Relaxed surfaces of SO3 (P21/c)

Miller indices refer to the conventional cell with roughly a = 6.0 Å, b = 4.1 Å, c = 9.9 Å, beta = 115.7°. A slab's termination, or an adsorbate's site, needn't be the most stable one. Unless it was free, the lattice is the bulk crystal's, which may come from another functional.

A (10-2) slab (36 O and 12 S atoms), relaxed in r2SCAN:
48
Lattice="4.0727 0 0 0 11.74 0 0 0 25.1848" pbc="T T F"
O 3.731 4.749 6.813
O 2.378 10.619 6.813
O 0.341 1.432 6.898
O 1.696 7.302 6.898
O 2.036 3.099 7.174
O 0.001 8.969 7.174
S 1.013 2.088 7.947
S 3.056 4.143 7.89
S 1.023 7.958 7.947
S 3.053 10.013 7.89
O 4.072 3.136 8.676
O 2.037 9.006 8.676
O 2.39 4.822 8.929
O 3.719 10.692 8.929
O 1.686 1.463 9.014
O 0.35 7.333 9.014
O 3.728 0.955 11.473
O 2.381 6.825 11.473
O 1.69 3.485 11.598
O 0.347 9.355 11.598
O 0.001 5.166 11.841
O 2.036 11.036 11.841
S 3.052 0.35 12.55
S 1.021 4.166 12.634
S 3.057 6.22 12.55
S 1.016 10.036 12.634
O 2.037 5.22 13.344
O 4.072 11.09 13.344
O 2.383 1.031 13.586
O 3.726 6.901 13.586
O 0.345 3.561 13.711
O 1.691 9.431 13.711
O 2.387 3.053 16.171
O 3.722 8.922 16.171
O 0.354 5.563 16.256
O 1.683 11.433 16.256
O 0.001 1.38 16.509
O 2.036 7.25 16.509
S 3.059 2.427 17.238
S 3.05 8.297 17.238
S 1.017 0.373 17.294
S 1.02 6.243 17.294
O 2.037 1.417 18.011
O 4.072 7.287 18.011
O 3.732 3.084 18.287
O 2.377 8.954 18.287
O 1.695 5.636 18.371
O 0.342 11.506 18.371

A (10-3) slab (48 O and 16 S atoms), relaxed in r2SCAN:
64
Lattice="4.0727 0 0 0 16.2214 0 0 0 28.3389" pbc="T T F"
O 1.678 3.906 6.832
O 4.06 5.438 7.551
O 2.366 7.126 7.652
S 1.008 4.255 8.02
S 3.039 6.249 8.525
O 0.333 9.592 8.469
O 0.339 3.365 8.881
O 2.024 5.067 9.005
O 2.027 11.112 9.209
O 3.722 12.797 9.334
O 3.705 6.621 9.709
S 1.005 9.923 9.662
O 1.695 15.264 10.148
S 3.049 11.909 10.194
O 1.677 9.018 10.506
O 4.064 10.719 10.659
O 0.002 0.553 10.911
O 2.377 2.235 11.064
S 1.024 15.578 11.346
O 2.382 12.265 11.383
S 3.055 1.333 11.908
O 0.344 4.591 11.899
O 0.351 14.662 12.177
O 2.039 0.136 12.354
O 2.033 6.131 12.612
O 3.726 7.825 12.732
O 3.72 1.67 13.103
S 1.013 4.947 13.087
S 3.05 6.939 13.593
O 1.691 10.207 13.559
O 1.689 4.059 13.946
O 4.069 5.754 14.068
O 0.003 11.749 14.271
O 2.384 13.444 14.393
S 1.023 10.564 14.746
O 2.381 7.296 14.78
O 0.353 15.834 15.236
S 3.059 12.557 15.252
O 0.347 9.678 15.607
O 2.04 11.372 15.727
O 2.034 1.146 15.985
O 3.722 2.842 16.162
O 3.729 12.912 16.439
S 1.018 16.17 16.431
S 3.049 1.926 16.993
O 1.691 5.238 16.956
O 1.695 15.268 17.275
O 4.071 0.729 17.428
O 0.009 6.784 17.68
O 2.396 8.485 17.832
S 1.024 5.595 18.145
O 2.378 2.239 18.191
O 0.367 10.882 18.63
S 3.067 7.581 18.677
O 0.35 4.706 19.005
O 2.045 6.392 19.13
O 2.049 12.436 19.334
O 3.734 14.139 19.458
S 1.034 11.254 19.814
O 3.74 7.911 19.87
S 3.064 13.248 20.319
O 1.707 10.377 20.687
O 0.013 12.065 20.788
O 2.394 13.597 21.507

A (001) slab (24 O and 8 S atoms), relaxed in r2SCAN:
32
Lattice="4.0727 0 0 0 6.0211 0 0 0 31.1835" pbc="T T F"
O 2.367 3.215 6.801
S 3.036 2.821 7.976
O 3.705 1.598 8.171
O 4.057 4.061 8.269
O 2.02 2.922 9.247
O 1.678 5.385 9.324
S 1.003 4.166 9.532
O 0.338 3.789 10.715
O 3.716 0.862 11.364
S 3.047 0.483 12.545
O 2.028 1.729 12.824
O 2.371 5.286 12.751
O 4.064 0.593 13.81
O 0.335 3.057 13.883
S 1.011 1.839 14.09
O 1.68 1.462 15.271
O 2.393 4.559 15.913
S 3.062 4.182 17.094
O 3.738 2.964 17.301
O 0.008 5.428 17.373
O 1.701 0.735 18.432
O 2.045 4.292 18.359
S 1.025 5.538 18.639
O 0.357 5.159 19.82
O 3.735 2.232 20.469
S 3.069 1.855 21.652
O 2.394 0.636 21.86
O 2.053 3.099 21.937
O 0.015 1.961 22.915
O 0.368 4.423 23.012
S 1.037 3.2 23.208
O 1.706 2.806 24.383

A (100) slab (24 O and 8 S atoms), relaxed in r2SCAN:
32
Lattice="4.0727 0 0 0 10.2337 0 0 0 22.8562" pbc="T T F"
O 2.371 2.166 6.807
O 3.738 7.283 6.807
O 3.707 4.142 7.574
O 2.402 9.259 7.574
S 3.042 2.919 7.789
S 3.067 8.036 7.789
O 4.062 1.849 8.473
O 2.047 6.966 8.473
O 2.025 3.246 9.024
O 0.012 8.363 9.024
S 1.009 2.171 9.706
S 1.027 7.288 9.706
O 1.679 0.948 9.909
O 0.357 6.065 9.909
O 0.336 2.914 10.695
O 1.7 8.03 10.695
O 2.373 4.937 12.162
O 3.736 10.054 12.162
O 2.393 1.785 12.947
O 3.716 6.902 12.947
S 3.063 0.563 13.151
S 3.046 5.68 13.151
O 4.061 4.605 13.832
O 2.048 9.722 13.832
O 0.01 0.885 14.383
O 2.026 6.002 14.383
S 1.006 4.932 15.067
S 1.031 10.048 15.067
O 1.671 3.709 15.282
O 0.365 8.826 15.282
O 1.702 0.568 16.049
O 0.335 5.684 16.049
